Relaxed point defects in NaSr14B5N15 (P4/m)

Each is one defect in a periodic cell, named by the atoms that it adds and removes. Nearby atoms may have rearranged, and its site needn't be the most stable one. Unless it was free, the lattice is the bulk crystal's, which may come from another functional.

One N vacancy (B10N29Na2Sr28, net moment 1 μB), relaxed in r2SCAN:
69
Lattice="0 -8.483 8.4627 -8.483 0 8.4627 -16.9659 -16.9659 16.9254" pbc="T T T"
B -1.694 -3.396 4.239
N -5.1 -1.658 5.593
Sr -4.23 -4.268 6.027
Sr -0.823 -5.984 6.071
Na -8.424 -8.465 8.463
N -5.853 -7.598 8.463
Sr -3.37 -6.812 8.463
Sr -6.801 -5.136 8.463
N -7.578 -2.549 8.463
Sr -5.973 -7.652 10.843
Sr -2.515 -9.322 10.868
Sr -9.292 -5.961 10.877
N -5.096 -10.185 11.356
N -8.493 -8.472 11.355
N -6.778 -5.081 11.365
N -10.178 -3.396 11.352
B -10.177 -11.879 12.686
B -5.096 -10.164 12.704
B -8.463 -8.471 12.699
B -11.892 -6.801 12.67
N -6.778 -13.564 14.023
N -10.178 -11.879 14.036
N -13.579 -10.185 14.033
N -8.424 -8.469 14.047
N -11.869 -6.795 14.019
Sr -9.292 -14.444 14.511
Sr -12.724 -12.726 14.522
Sr -7.65 -10.987 14.53
Sr -10.998 -9.322 14.52
Sr -14.456 -7.652 14.546
Sr -11.655 -15.222 16.925
N -9.347 -14.314 16.925
Sr -15.34 -13.417 16.925
N -12.784 -12.857 16.925
Sr -10.152 -11.833 16.925
N -16.118 -11.093 16.925
Sr -13.601 -10.136 16.925
N -11.133 -9.396 16.925
Na -8.729 -8.571 16.925
Sr -10.999 -17.795 19.31
Sr -14.446 -16.14 19.333
Sr -17.789 -14.467 19.317
Sr -12.724 -12.726 19.329
Sr -16.147 -10.965 19.334
N -13.583 -18.624 19.795
N -16.907 -16.952 19.804
N -11.919 -15.285 19.781
N -15.25 -13.623 19.786
N -18.662 -11.879 19.798
B -13.579 -18.647 21.147
B -15.258 -13.59 21.137
B -16.946 -16.954 21.151
B -20.375 -15.284 21.18
N -15.25 -22.106 22.528
N -18.662 -20.362 22.515
N -16.976 -16.955 22.496
N -20.402 -15.285 22.532
Sr -16.147 -19.448 22.979
Sr -19.482 -17.795 23.003
Sr -22.928 -16.14 22.981
N -17.772 -22.868 25.388
N -21.192 -21.217 25.388
Sr -18.654 -20.341 25.388
Sr -22.029 -18.858 25.388
N -19.731 -17.792 25.388
Sr -21.196 -21.234 27.823
Sr -24.616 -19.47 27.783
N -20.352 -23.761 28.295
B -23.741 -22.073 29.639
